Relaxed structures: Amm2 BaTiO3(010) on F-43m SiGe(110)

1 cell of BaTiO3(010) on 1 of SiGe(110), with [100] along [1-10]; the film is strained by −1.5% and −2.7% in the plane and +1.4% along its normal. The learned potential PET-MAD placed the film on the substrate, for up to three pairs of terminations. DFT then relaxed up to 6 Å on each side of the interface, with the rest of the substrate held and the rest of the film rigid, and the same atoms of each slab alone.

The strained slab of Amm2 BaTiO3(010) alone (7 Ba, 21 O and 7 Ti atoms), relaxed in r2SCAN+rVV10:
35
Lattice="3.9106 0 0 0 5.5305 0 0 0 33.6" pbc="T T F"
O 1.969 3.264 7.009
Ba 0.013 1.914 8.063
O 0.013 4.831 8.17
Ti 1.969 4.47 8.268
O 1.969 0.643 9.584
O 1.969 3.35 9.688
Ti 1.966 1.81 11.043
O 0.014 1.95 11.047
Ba 0.013 4.667 11.084
O 1.969 0.559 12.448
O 1.969 3.33 12.534
Ba 0.013 1.885 13.926
Ti 1.968 4.578 13.927
O 0.013 4.718 13.925
O 1.969 3.362 15.345
O 1.967 0.596 15.378
Ti 1.968 1.813 16.8
O 0.013 1.953 16.798
Ba 0.013 4.65 16.799
O 1.969 0.596 18.218
O 1.967 3.361 18.251
Ba 0.013 1.885 19.672
Ti 1.968 4.578 19.674
O 0.013 4.718 19.671
O 1.967 0.596 21.124
O 1.969 3.362 21.092
Ba 0.013 4.676 22.506
Ti 1.97 1.819 22.561
O 0.013 1.963 22.55
O 1.967 3.356 23.92
O 1.969 0.652 24.01
Ti 1.968 4.481 25.328
O 0.014 4.846 25.435
Ba 0.014 1.924 25.556
O 1.97 3.287 26.602
